Relaxed structures: I-43d Sc4C3(100) on R-3c Ga2O3(01-12)

1 cell of Sc4C3(100) on 2 of Ga2O3(01-12), with [010] along [20-2-1]; the film is strained by +4.6% and −2.0% in the plane and −0.4% along its normal. The learned potential PET-MAD placed the film on the substrate, for up to three pairs of terminations. DFT then relaxed up to 6 Å on each side of the interface, with the rest of the substrate held and the rest of the film rigid, and the same atoms of each slab alone.

The interface (39 C, 40 Ga, 60 O and 52 Sc atoms), relaxed in r2SCAN+rVV10:
191
Lattice="4.9855 5.3197 0 -4.9855 5.3197 0 0 0 53.76" pbc="T T F"
O 0.734 3.525 6.597
O -3.223 6.185 6.597
O 1.763 6.185 6.597
O 0.734 8.844 6.597
Ga 2.32 2.64 7.022
Ga -4.808 5.299 7.022
Ga 0.178 5.299 7.022
Ga 2.32 7.96 7.022
O -0.957 1.434 7.586
O -1.532 4.095 7.586
O 3.454 4.095 7.586
O -0.957 6.754 7.586
Ga -0.043 2.933 8.397
Ga -2.447 5.594 8.398
Ga 2.539 5.594 8.398
Ga -0.043 8.253 8.397
O 1.713 2.186 8.829
O -4.201 4.846 8.828
O 0.785 4.846 8.828
O 1.713 7.506 8.829
O -0.766 3.087 10.182
O -1.725 5.749 10.183
O 3.261 5.749 10.183
O -0.766 8.406 10.182
Ga 0.003 4.985 10.552
Ga -2.495 7.646 10.554
Ga 2.491 7.646 10.554
Ga 0.003 10.305 10.552
O 0.98 1.133 11.311
O -3.473 3.793 11.311
O 1.513 3.793 11.311
O 0.98 6.453 11.311
Ga 0 2.605 12.075
Ga -2.493 5.265 12.075
Ga 2.493 5.265 12.075
Ga 0 7.925 12.075
O -0.756 4.502 12.412
O -1.736 7.162 12.412
O 3.249 7.162 12.412
O -0.756 9.822 12.412
O 0.756 2.76 13.84
O -3.249 5.42 13.84
O 1.736 5.42 13.84
O 0.756 8.08 13.84
Ga 0 4.657 14.177
Ga -2.493 7.317 14.177
Ga 2.493 7.317 14.177
Ga 0 9.977 14.177
O -1.513 3.469 14.942
O -0.98 6.129 14.942
O 4.005 6.129 14.942
O -1.513 8.789 14.942
Ga 0 2.281 15.706
Ga -2.493 4.941 15.706
Ga 2.493 4.941 15.706
Ga 0 7.601 15.706
O 0.756 4.178 16.044
O -3.249 6.838 16.044
O 1.736 6.838 16.044
O 0.756 9.498 16.044
O -0.756 2.437 17.471
O -1.736 5.097 17.471
O 3.249 5.097 17.471
O -0.756 7.757 17.471
Ga 0 4.333 17.808
Ga -2.493 6.993 17.808
Ga 2.493 6.993 17.808
Ga 0 9.653 17.808
O 1.526 3.154 18.551
O -4.004 5.799 18.568
O 0.984 5.795 18.57
O 1.521 8.485 18.55
Ga -0.005 1.914 19.318
Ga 2.525 4.603 19.332
Ga -0.026 7.26 19.301
Ga -2.518 4.641 19.361
O -0.783 3.861 19.608
O -1.742 6.508 19.748
O 3.243 6.491 19.679
O -0.76 9.154 19.706
O 0.783 2.197 21.027
O 0.726 7.42 20.997
O 1.721 4.788 21.124
O -3.188 4.829 21.152
Ga 0.004 3.887 21.279
Ga 2.382 6.737 21.388
Ga -2.601 6.717 21.5
Ga 0.083 9.103 21.501
O -1.56 2.815 22.039
O 4.139 5.311 22.2
O -0.682 5.163 22.46
O -1.669 8.09 22.46
Ga 2.586 4.461 22.825
Ga -2.363 4.27 23.017
O 0.887 8.864 23.322
O 1.959 6.239 23.392
O -2.896 6.111 23.47
Ga -0.911 2.289 23.846
Sc -4.741 5.377 23.934
Ga 0.177 5.723 23.969
O 1.359 3.963 24.336
Sc -2.176 7.683 24.645
C -1.779 3.676 24.949
C -0.919 9.625 25.437
Sc 0.919 8.346 25.473
Sc 2.425 5.666 25.599
C -0.186 6.393 25.756
C -1.868 2.623 26.022
Sc 0.292 3.508 26.167
Sc -2.071 5.132 26.471
C 1.678 1.806 26.663
Sc -0.063 0.44 27.247
Sc -1.583 8.507 27.397
C 0.986 9.208 27.743
C 2.17 5.013 27.762
Sc 0.372 6.233 28
Sc -2.157 2.606 28.142
C -0.893 4.474 28.502
Sc 0.891 3.194 29.123
Sc -2.676 5.801 29.17
C -0.23 1.237 29.474
C -1.501 7.692 29.512
Sc 2.872 5.338 29.842
Sc 0.367 8.937 29.841
C 1.618 7.137 30.317
Sc -1.587 3.117 30.932
Sc -0.163 5.838 30.93
C 0.985 3.899 31.272
C -2.734 5.056 31.27
Sc 0.382 0.955 31.633
Sc -2.13 8.002 31.634
C 4.11 4.479 32.106
Sc 2.332 5.782 32.721
Sc 0.902 8.494 32.721
C -1.506 2.396 33.064
C -0.244 6.557 33.063
Sc 0.367 3.618 33.423
Sc -2.114 5.338 33.424
C 1.618 1.818 33.899
Sc -0.163 0.519 34.512
Sc -1.587 8.436 34.514
C 2.251 5.056 34.852
C 0.985 9.219 34.853
Sc -2.13 2.682 35.216
Sc 0.382 6.275 35.215
C -0.875 4.479 35.688
Sc 0.902 3.174 36.303
Sc -2.653 5.782 36.302
C -0.244 1.237 36.645
C -1.506 7.715 36.646
Sc 2.872 5.338 37.006
Sc 0.367 8.937 37.005
C 1.618 7.137 37.48
Sc -1.587 3.117 38.095
Sc -0.163 5.838 38.094
C 0.985 3.899 38.435
C -2.734 5.056 38.434
Sc 0.382 0.955 38.797
Sc -2.13 8.002 38.798
C 4.11 4.479 39.27
Sc 2.332 5.782 39.884
Sc 0.902 8.494 39.885
C -1.506 2.396 40.227
C -0.244 6.557 40.227
Sc 0.367 3.618 40.587
Sc -2.114 5.338 40.587
C 1.618 1.818 41.062
Sc -0.163 0.519 41.675
Sc -1.587 8.436 41.677
C 1.032 9.29 41.964
C 2.315 5.051 42.059
Sc -2.166 2.688 42.395
Sc 0.391 6.249 42.357
C -0.8 4.413 42.967
Sc 1.035 3.16 43.379
Sc -2.682 5.627 43.53
C -1.485 7.524 43.714
C -0.069 1.169 43.933
Sc 0.227 8.893 44.067
Sc 2.853 5.493 44.289
C 1.571 7.241 44.388
Sc -1.148 3.074 45.226
Sc -0.069 5.818 45.152
C 1.186 4.009 45.561
Sc -2.228 7.722 45.738
C -2.55 5.043 45.777
Sc 0.25 0.59 46.16
C -0.659 9.183 46.368
C 3.173 6.844 46.702
Sc 1.501 8.429 46.666
Sc 2.55 4.896 47.241

The strained slab of I-43d Sc4C3(100) alone (39 C and 52 Sc atoms), relaxed in r2SCAN+rVV10:
91
Lattice="4.9855 5.3197 0 -4.9855 5.3197 0 0 0 36" pbc="T T F"
Sc -0.64 0.734 6.525
Sc -2.301 7.603 6.868
C 3.605 4.197 7.409
C 0.978 1.045 7.793
Sc 1.751 5.457 7.847
Sc 0.567 8.325 7.779
C 2.97 7.415 7.995
C -0.564 6.413 8.056
Sc -0.016 3.083 8.343
Sc -2.266 5.042 8.539
C -3.505 6.884 9.08
Sc 4.515 5.562 9.427
Sc -1.889 8.33 9.623
C 0.608 8.955 9.889
C 1.866 4.872 9.97
Sc 2.508 7.759 10.24
Sc 0.018 6.112 10.264
C -1.261 4.289 10.612
Sc 0.532 3.025 11.3
Sc -3.013 5.651 11.331
C -0.553 1.055 11.666
C -1.805 7.515 11.723
Sc 2.539 5.181 12.042
Sc 0.034 8.78 12.041
C 1.285 6.98 12.516
Sc -1.92 2.959 13.131
Sc -0.496 5.681 13.13
C 0.652 3.742 13.471
C -3.067 4.898 13.47
Sc 0.049 0.797 13.833
Sc -2.463 7.844 13.834
C 3.778 4.321 14.306
Sc 2 5.625 14.92
Sc 0.57 8.336 14.921
C -1.839 2.238 15.263
C -0.577 6.399 15.262
Sc 0.034 3.46 15.623
Sc -2.446 5.181 15.623
C 1.285 1.66 16.098
Sc 4.49 5.681 16.712
Sc -1.92 8.279 16.713
C 1.918 4.898 17.052
C 0.652 9.061 17.053
Sc 0.049 6.117 17.415
Sc 2.523 7.844 17.416
C -1.208 4.321 17.888
Sc 0.57 3.017 18.502
Sc -2.986 5.625 18.502
C -0.577 1.08 18.844
C -1.839 7.558 18.845
Sc 2.539 5.181 19.205
Sc 0.034 8.78 19.204
C 1.285 6.98 19.68
Sc -1.92 2.959 20.295
Sc -0.496 5.681 20.293
C 0.652 3.742 20.635
C -3.067 4.898 20.633
Sc 0.049 0.797 20.997
Sc -2.463 7.844 20.997
C 3.778 4.321 21.47
Sc 2 5.625 22.084
Sc 0.57 8.336 22.084
C -1.839 2.238 22.427
C -0.577 6.399 22.426
Sc 0.034 3.46 22.786
Sc -2.446 5.181 22.787
C 1.285 1.66 23.262
Sc 4.49 5.681 23.875
Sc -1.92 8.279 23.877
C 0.699 9.132 24.164
C 1.982 4.893 24.258
Sc 0.058 6.091 24.556
Sc 2.487 7.85 24.595
C -1.133 4.256 25.166
Sc 0.702 3.002 25.578
Sc -3.015 5.469 25.73
C -1.818 7.367 25.913
C -0.402 1.011 26.132
Sc -0.106 8.736 26.267
Sc 2.521 5.336 26.488
C 1.238 7.084 26.588
Sc -1.48 2.917 27.426
Sc -0.402 5.66 27.352
C 0.854 3.851 27.76
Sc -2.56 7.564 27.938
C -2.883 4.885 27.976
Sc -0.083 0.432 28.36
C -0.992 9.025 28.568
C 2.841 6.687 28.901
Sc 1.169 8.271 28.866
Sc 2.218 4.738 29.441
